Relaxed structures: amorphous Si50B25Li25 oxide

A learned potential made each cell by melting and quenching, and DFT then relaxed it at 0 K.

A cell of the glass, with its volume free (B10Li10O60Si20), relaxed in r2SCAN+rVV10:
100
Lattice="10.8674 0 0 0 10.8674 0 0 0 10.8674" pbc="T T T"
O 0.764 3.006 0.029
B 1.767 6.693 0.035
O 1.353 7.991 0.028
O 7.192 7.53 0.101
O 4.873 9.475 0.055
O 6.978 2.817 0.274
Li 4.784 3.038 0.422
O 3.106 4.23 0.525
O 0.974 5.67 0.451
Si 1.478 4.152 0.833
Si 0.251 8.817 0.917
B 7.351 8.194 1.159
O 1.041 9.947 1.761
Si 7.178 2.793 1.923
O 10.362 7.805 1.92
O 7.505 8.914 2.173
O 5.505 2.666 2.282
O 7.969 1.567 2.438
O 1.288 4.018 2.445
O 7.665 4.267 2.398
Li 8.244 10.659 2.506
O 0.903 1.481 2.846
Si 0.613 10.778 3.079
Si 10.27 7.289 3.449
Si 0.834 2.924 3.535
O 9.559 5.842 3.456
O 9.962 10.431 3.483
O 3.594 1.243 3.681
Si 4.987 2.078 3.688
Si 8.041 5.239 3.651
O 6.969 6.365 3.908
O 0.976 7.222 3.958
Li 7.359 8.218 3.981
O 10.209 3.113 4.076
O 1.646 10.352 4.258
O 6.013 1.064 4.354
O 9.417 8.271 4.409
O 4.141 9.63 4.506
Si 3.114 0.02 4.629
O 4.748 3.408 4.623
B 9.339 9.727 4.629
O 7.855 10.065 4.623
B 1.951 6.692 4.715
O 3.269 7.113 4.693
O 1.795 3.135 4.866
O 8.112 4.254 5.01
Li 5.698 6.019 5.124
Si 7.238 0.542 5.259
Si 9.16 3.033 5.279
O 8.365 1.666 5.405
Si 4.016 8.342 5.471
O 1.638 5.689 5.62
O 5.495 7.9 5.917
O 9.886 10.17 5.854
B 4.72 3.464 5.975
Si 2.063 4.174 6.068
O 3.024 0.39 6.23
O 3.629 4.061 6.59
O 6.522 0.417 6.741
O 5.786 3.035 6.724
O 9.849 3.262 6.714
O 3.122 8.688 6.783
Li 7.767 4.846 6.882
O 6.114 5.726 7.052
Li 0.097 6.036 7.112
Si 6.194 7.315 7.339
O 7.73 7.908 7.325
Si 10.294 9.654 7.293
Si 2.549 10.118 7.318
O 1.119 4.023 7.363
O 9.141 5.936 7.36
B 8.952 7.244 7.382
O 10.126 8.037 7.454
O 0.99 9.976 7.487
Si 6.07 1.69 7.636
B 0.005 3.196 7.629
Li 4.996 4.676 8.138
O 4.669 1.541 8.37
O 9.542 10.463 8.475
O 7.229 2.069 8.687
O 10.817 2.456 8.714
O 5.462 7.767 8.679
O 3.155 10.418 8.789
O 2.313 2.126 9.272
Si 3.479 1.058 9.361
B 0.921 2.086 9.769
Li 3.918 8.388 9.753
Li 6.417 8.948 9.843
Si 10.037 0.05 9.961
O 4.862 4.912 9.991
Li 6.049 6.412 10.033
O 0.613 0.711 10.134
Si 7.43 1.551 10.224
O 3.056 6.449 10.422
O 6.494 0.237 10.485
O 8.918 1.073 10.519
B 3.703 5.193 10.568
O 4.221 0.954 10.817
O 10.025 9.53 10.838
B 5.168 10.738 10.826

A cell of the glass, with its volume free (B10Li10O60Si20), relaxed in r2SCAN+rVV10:
100
Lattice="10.7821 0 0 0 10.7821 0 0 0 10.7821" pbc="T T T"
O 6.638 2.289 0.086
O 9.803 3.605 0.107
O 7.905 6.972 0.138
Li 8.652 5.085 0.326
Si 9.36 7.752 0.324
O 10.374 6.467 0.4
Si 7.214 0.831 0.524
O 6.897 4.57 0.455
Si 2.327 4.033 0.688
O 5.231 6.607 0.866
B 6.66 3.381 0.976
O 3.72 4.799 1.142
O 8.683 0.993 1.165
B 4.029 6.104 1.287
Si 6.729 6.998 1.283
O 6.117 0.115 1.48
Li 1.358 1.274 1.576
O 6.702 8.606 1.63
O 9.463 8.441 1.769
B 5.787 9.613 1.753
Li 10.375 3.113 1.879
O 1.52 3.353 1.891
O 3.165 6.987 1.934
O 4.516 9.35 2.203
O 6.45 3.087 2.311
O 10.64 0.603 2.541
B 9.199 0.873 2.523
O 7.319 6.246 2.586
Si 3.88 8.064 2.927
O 9.08 2.227 3.219
Si 9.208 9.138 3.216
O 8.494 10.576 3.234
O 4.218 2.174 3.39
O 1.997 0.823 3.503
Li 1.955 4.228 3.519
Si 5.535 3.107 3.604
Li 1.078 7.575 3.578
O 4.965 7.271 3.814
O 10.73 9.271 3.836
O 5.018 4.615 3.927
O 2.714 8.627 3.901
Si 0.567 0.07 4.029
Si 7.979 6.546 4.035
O 1.116 5.793 4.105
O 9.244 5.582 4.159
O 8.393 8.1 4.162
Si 3.261 1.342 4.383
Si 9.645 2.349 4.736
Si 5.295 5.986 4.751
O 6.279 2.507 4.906
O 10.679 3.591 4.89
Si 10.653 5.237 4.905
O 3.943 10.767 5.016
O 10.451 0.981 5.102
O 6.865 6.152 5.158
Si 2.872 9.545 5.265
O 1.43 10.207 5.482
O 2.805 2.365 5.58
B 7.163 2.047 5.817
O 8.461 2.451 5.845
O 4.359 5.997 6.027
O 10.561 5.773 6.423
O 3.325 8.567 6.44
Li 10.696 10.463 6.675
O 6.783 1.128 6.796
Si 3.214 2.639 7.144
B 5.482 1.01 7.279
O 4.759 2.151 7.309
O 3.269 4.196 7.522
Si 4.242 5.516 7.582
O 1.052 7.851 7.588
Si 10.615 6.764 7.683
O 9.21 7.534 7.814
Si 2.643 8.024 7.813
O 5.04 10.612 7.779
O 9.46 10.007 7.921
Li 8.337 0.697 8.099
O 2.248 1.785 8.121
Li 7.104 6.864 8.09
O 5.674 5.405 8.255
O 3.317 6.657 8.295
B 8.991 8.85 8.503
O 7.462 8.734 8.703
O 2.97 9.188 8.892
O 0.113 5.805 8.955
O 9.406 1.877 9.1
Si 4.266 10.122 9.147
B 6.765 9.566 9.486
Li 6.005 4.248 9.621
Li 10.345 0.012 9.693
Si 2.396 1.532 9.757
O 9.63 8.769 9.916
O 5.454 9.277 9.868
O 7.337 10.759 9.905
O 3.758 0.619 9.962
B 9.628 2.713 10.001
B 0.418 5.813 10.278
O 2.856 2.964 10.382
O 1.121 0.922 10.455
O 1.531 5.22 10.722

A cell of the glass, with its volume free (B10Li10O60Si20), relaxed in r2SCAN+rVV10:
100
Lattice="10.455 0 0 0 10.455 0 0 0 10.455" pbc="T T T"
O 3.918 2.296 0.087
Li 2.068 0.85 0.33
O 2.137 4.497 0.488
Li 10.175 8.707 0.594
O 1.713 9.479 0.577
O 6.202 9.242 0.772
O 8.22 7.821 0.875
O 0.643 2.314 1.046
O 8.379 2.47 0.959
B 6.901 8.037 0.971
Si 9.669 1.543 1.061
Si 7.454 3.785 1.051
Si 4.357 7.015 1.236
O 6 7.001 1.205
Si 4.698 2.23 1.526
O 5.978 3.223 1.478
O 5.058 0.664 1.621
B 6.152 10.313 1.597
O 0.965 7.298 1.79
Li 1.99 5.621 1.925
Li 9.567 6.653 1.926
Si 1.957 8.588 1.912
O 8.158 4.847 2.032
O 3.566 8.209 2.021
O 4.08 5.729 2.279
O 7.181 0.149 2.418
O 9.686 0.661 2.414
O 3.562 2.602 2.576
O 1.606 9.474 3.256
Si 8.509 10.424 3.28
O 8.939 8.874 3.492
O 6.37 5.017 3.602
Si 8.027 5.028 3.75
Si 4.838 5.453 3.724
O 8.751 6.575 3.737
B 8.141 7.809 3.78
O 1.518 3.461 3.99
O 9.367 4.014 3.953
O 6.813 7.946 4.011
Si 3.081 3.011 4.069
O 4.008 4.281 4.476
O 5.506 1.056 4.638
O 4.791 6.836 4.615
B 1.322 9.241 4.561
O 8.179 0.665 4.69
Si 0.16 3.608 4.896
B 5.77 7.745 4.895
O 3.252 1.673 4.978
B 4.271 0.765 5.21
O 1.842 8.138 5.191
O 0.451 10.085 5.22
Si 6.904 1.382 5.38
O 7.152 2.972 5.35
O 7.833 5.182 5.54
O 10.302 2.202 5.641
Li 9.482 6.211 5.66
O 4.026 10.123 5.949
O 0.33 4.824 5.992
O 5.818 8.465 6.053
B 7.37 4.059 6.152
Si 0.247 0.788 6.307
O 2.465 5.88 6.409
Si 2.352 7.464 6.566
O 2.18 3.548 6.764
B 1.562 4.857 6.845
O 9.149 7.651 6.776
B 4.661 9.115 6.76
O 6.794 0.894 6.885
O 1.629 0.927 7.131
Li 7.274 7.453 7.083
O 3.711 8.08 7.18
O 9.594 0.445 7.451
O 7.139 3.986 7.496
Si 2.289 2.269 7.706
O 1.266 7.788 7.779
O 3.866 1.958 7.927
Si 10.113 7.643 8.015
O 5.19 9.609 8.067
Si 6.349 0.254 8.273
O 1.223 5.103 8.275
O 6.484 6.411 8.507
Si 6.477 4.832 8.711
Li 4.953 7.57 8.759
O 7.627 9.966 8.908
Si 9.201 10.271 8.872
O 5.016 4.102 8.988
B 0.078 5.184 8.997
O 9.75 6.317 8.964
O 9.901 8.83 9.113
O 1.636 2.444 9.193
Si 4.736 2.495 9.159
O 6.028 1.528 9.251
Li 3.095 5.295 9.559
Li 2.405 8.325 9.583
O 10.201 4.201 9.886
Li 8.032 6.452 9.971
O 7.352 4.537 10.065
O 9.668 0.611 10.19
O 3.769 6.939 10.19
Si 1.123 3.438 10.399

A cell of the glass, with its volume free (B10Li10O60Si20), relaxed in r2SCAN+rVV10:
100
Lattice="10.9958 0 0 0 10.9958 0 0 0 10.9958" pbc="T T T"
Si 4.498 5.038 0.02
O 3.025 5.761 0.1
Si 5.335 2.24 0.19
O 4.253 3.458 0.365
Li 2.495 0.911 0.569
O 6.764 2.636 0.723
Li 7.181 4.788 0.676
O 5.582 5.88 0.769
B 0.658 9.412 0.789
O 4.506 0.946 0.858
Li 8.354 1.683 0.879
O 1.182 10.614 1.022
O 0.525 6.116 1.081
O 6.611 10.379 1.206
O 9.913 2.749 1.265
O 9.146 10.937 1.339
Li 10.732 0.807 1.479
Si 5.197 10.853 1.818
O 0.51 8.594 1.943
O 8.187 8.449 2.01
Si 8.027 10.092 2.03
O 4.217 9.544 2.062
O 2.323 2.041 2.211
Si 0.321 7.051 2.394
B 7.214 7.598 2.453
B 4.683 8.301 2.469
O 3.756 7.339 2.645
Li 2.146 9.897 2.557
O 7.479 6.275 2.712
Si 10.181 3.189 2.764
O 5.987 8.132 2.754
O 3.082 4.752 2.879
O 0.623 3.954 2.965
Si 2.147 3.45 3.075
O 5.466 0.633 3.221
O 9.968 6.707 3.165
O 9.05 4.216 3.344
B 2.625 1.417 3.51
Si 2.963 6.252 3.502
O 1.443 6.751 3.507
Si 8.734 5.782 3.61
O 7.76 10.504 3.622
O 10.269 1.815 3.695
O 2.777 0.155 3.77
Si 6.543 0.267 4.369
O 2.605 2.542 4.384
O 3.446 6.255 5.036
O 6.995 1.623 5.136
O 8.337 6.026 5.159
Li 3.678 10.508 5.244
Si 10.624 1.69 5.28
O 5.717 10.302 5.414
O 0.637 0.452 5.548
O 0.222 3.139 5.64
O 9.342 1.398 6.209
B 3.06 5.586 6.159
O 1.802 5.077 6.338
Si 7.921 2.144 6.368
O 8.113 3.739 6.38
O 2.091 9.796 6.451
Si 8.631 5.265 6.563
B 1.338 10.957 6.589
Si 0.469 4.268 6.747
O 10.237 5.301 6.796
B 5.734 10.334 6.844
O 4.023 5.475 7.105
O 4.987 0.456 7.322
O 5.118 3.136 7.456
B 1.991 8.953 7.583
O 6.285 9.426 7.586
Li 6.558 7.6 7.74
O 1.375 0.624 7.792
O 7.259 1.668 7.767
O 7.904 6.03 7.78
O 0.736 8.576 7.946
Si 5.661 1.731 8.073
O 0.451 3.464 8.163
Si 4.295 4.318 8.186
O 3.109 8.636 8.28
O 2.924 3.669 8.726
B 2.001 0.56 9.019
O 9.638 7.473 9.108
Si 1.529 3.195 9.324
Si 0.164 7.864 9.315
B 3.597 9.429 9.34
O 5.007 5.026 9.431
Si 8.286 6.557 9.375
O 1.067 6.52 9.534
Li 6.393 9.353 9.48
O 2.855 10.655 9.531
O 5.352 1.728 9.632
O 7.073 7.571 9.618
O 1.695 1.659 9.842
O 4.599 9.077 10.101
O 8.563 5.343 10.373
O 0.379 8.885 10.543
O 1.031 4.093 10.589
Li 5.532 7.434 10.607
Si 1.455 5.662 10.841
Li 9.87 4.146 10.932

A cell of the glass, with its volume free (B10Li10O60Si20), relaxed in r2SCAN+rVV10:
100
Lattice="10.6306 0 0 0 10.6306 0 0 0 10.6306" pbc="T T T"
O 6.805 9.894 0.088
O 2.589 5.386 0.174
Si 1.272 1.719 0.471
O 5.369 5.561 0.499
B 1.487 9.021 0.797
O 2.61 1.139 0.98
O 2.684 8.321 1.088
O 9.158 4.243 1.239
B 6.951 10.066 1.428
O 7.346 6.953 1.475
O 0.024 2.029 1.554
O 0.678 9.59 1.617
Si 2.492 4.904 1.814
Si 5.87 6.277 1.851
O 8.122 9.506 1.994
Li 9.988 0.032 2.077
Si 10.345 3.553 2.108
O 4.921 7.611 2.121
O 6.094 0.114 2.2
O 0.935 4.583 2.169
O 3.47 3.762 2.264
Si 3.346 7.739 2.44
Li 3.279 1.847 2.521
Si 8.056 7.95 2.481
O 2.761 6.246 2.731
Li 5.229 3.658 2.883
O 9.531 7.547 2.982
O 5.886 5.388 3.164
O 7.998 1.525 3.265
Si 6.47 0.951 3.573
O 9.821 3.331 3.642
O 7.089 7.977 3.832
O 3.042 8.598 3.782
O 5.34 2.004 3.85
O 10.439 0.718 4.023
O 2.178 1.439 4.04
Si 9.306 1.888 4.136
B 1.234 0.619 4.333
Li 5.706 6.516 4.644
Si 9.832 7.543 4.569
Li 3.222 5.112 4.736
O 0.766 7.613 4.847
O 6.817 10.487 4.776
Si 2.024 8.641 5.037
Si 7.369 9.016 5.045
Li 3.72 1.996 5.122
O 9.179 6.187 5.152
O 1.37 10.112 5.191
O 9.022 8.86 5.254
O 8.941 1.794 5.726
O 4.223 6.39 5.825
O 2.738 3.76 6.006
Li 10.157 10.339 5.993
O 8.148 3.977 6.231
O 0.15 4.38 6.274
Si 9.35 5.07 6.289
O 6.567 8.363 6.276
O 2.706 8.173 6.424
B 8.312 2.652 6.586
B 3.583 7.144 6.713
O 4.534 1.728 6.806
Si 1.47 3.694 6.949
Li 4.273 3.562 7.175
O 0.971 2.169 7.4
O 9.053 5.833 7.708
O 7.913 2.141 7.772
Si 6.195 8.94 7.754
O 4.895 9.835 7.799
O 0.27 10.164 7.84
Si 4.308 0.73 8.001
O 3.794 6.977 8.13
O 7.49 9.792 8.203
O 2.735 0.411 8.296
Si 1.209 0.844 8.318
O 1.731 4.621 8.305
Li 7.239 5.889 8.292
O 10.408 7.635 8.289
B 5.053 6.566 8.512
O 6.07 7.527 8.592
O 5.413 5.28 8.739
B 9.858 6.453 8.663
B 8.448 2.249 9.032
Si 0.024 9.054 9.059
O 3.693 3.301 9.289
O 5.018 1.337 9.363
O 9.177 3.346 9.375
B 4.873 2.65 9.696
Si 2.385 4.163 9.719
Si 7.986 10.249 9.672
O 0.602 0.951 9.809
O 8.315 1.185 9.867
O 9.932 5.871 9.89
Li 2.681 7.349 9.939
O 9.333 9.392 9.926
O 7.443 5.174 10
O 1.304 8.811 10.004
B 6.022 4.812 10.11
O 5.896 3.376 10.202
Si 8.916 4.634 10.332
O 1.331 3.238 10.467

A cell of the glass, with its volume free (B10Li10O60Si20), relaxed in r2SCAN+rVV10:
100
Lattice="10.8428 0 0 0 10.8428 0 0 0 10.8428" pbc="T T T"
O 5.708 4.531 0.038
O 9.453 7.945 0.009
O 9.527 2.788 0.052
B 1.385 4.731 0.066
Si 5.815 8.485 0.123
Li 4.039 0.739 0.321
O 1.814 9.372 0.33
O 4.47 9.366 0.513
Li 0.241 7.399 0.76
O 3.154 7.07 0.896
O 1.013 3.808 0.976
Si 3.085 8.642 1.037
O 6.344 7.455 1.228
Li 6.855 5.362 1.333
Si 10.33 3.299 1.376
Li 8.237 7.928 1.424
O 9.513 4.552 2.026
O 10.554 2.013 2.256
O 3.744 0.793 2.439
O 0.461 6.526 2.399
Li 2.258 6.454 2.455
O 2.877 9.084 2.591
Li 5.189 6.554 2.686
O 1.136 0.243 2.905
O 6.004 4.833 2.916
B 4.998 0.93 3.05
Si 10.104 5.73 3.03
Si 2.61 10.584 3.123
O 5.595 2.148 3.166
O 8.807 6.766 3.221
O 5.606 10.625 3.472
Si 0.116 1.404 3.733
O 3.557 6.154 3.704
Si 5.896 3.605 3.877
O 7.135 8.632 3.926
O 9.942 0.228 4.304
O 4.694 8.135 4.273
Si 5.756 9.334 4.425
O 10.066 2.69 4.465
O 10.469 5.061 4.482
Si 8.279 7.637 4.491
B 3.778 7.142 4.565
O 1.484 1.868 4.729
O 2.989 10.551 4.716
O 7.184 3.474 4.902
O 4.636 3.683 5.038
Li 3.072 4.867 4.963
B 10.433 3.807 5.071
O 9.427 8.589 5.084
Si 9.417 10.167 5.495
Si 2.503 0.983 5.595
O 7.712 6.641 5.62
O 3.178 7.038 5.814
O 5.748 9.831 5.974
O 7.953 10.628 6.011
O 3.845 1.702 6.095
B 4.714 2.717 6.051
O 10.809 3.761 6.419
Si 7.112 3.529 6.519
O 1.659 8.694 6.503
B 6.853 6.289 6.609
B 2.797 7.995 6.727
B 6.815 10.303 6.691
O 10.376 10.276 6.777
O 5.77 2.672 6.927
O 1.865 0.468 6.998
O 6.878 5.022 7.099
O 5.939 7.175 7.106
O 8.405 2.917 7.248
Si 0.998 9.944 7.285
Si 9.892 3.387 7.677
O 3.572 8.186 7.841
O 2.932 3.315 8.046
O 6.682 10.436 8.046
O 1.503 5.641 8.117
Si 4.782 7.167 8.242
Li 1.699 1.917 8.402
O 4.136 5.69 8.474
O 10.523 2.159 8.58
O 9.85 4.725 8.583
Si 2.799 4.767 8.641
O 10.287 7.319 8.67
Li 4.049 1.85 8.799
O 8.725 9.013 8.811
Si 0.092 5.887 8.905
O 0.988 9.714 8.85
Si 7.716 10.176 9.281
B 9.481 8.098 9.533
O 8.483 0.715 9.639
O 5.414 7.604 9.644
O 2.637 0.769 9.824
Si 9.849 1.501 9.963
Si 1.464 10.578 10.14
O 2.621 4.65 10.299
O 5.117 2.133 10.394
O 0.49 5.703 10.492
O 0.111 0.53 10.602
O 6.876 9.661 10.573
B 5.436 3.323 10.657
Li 4.245 5.837 10.797
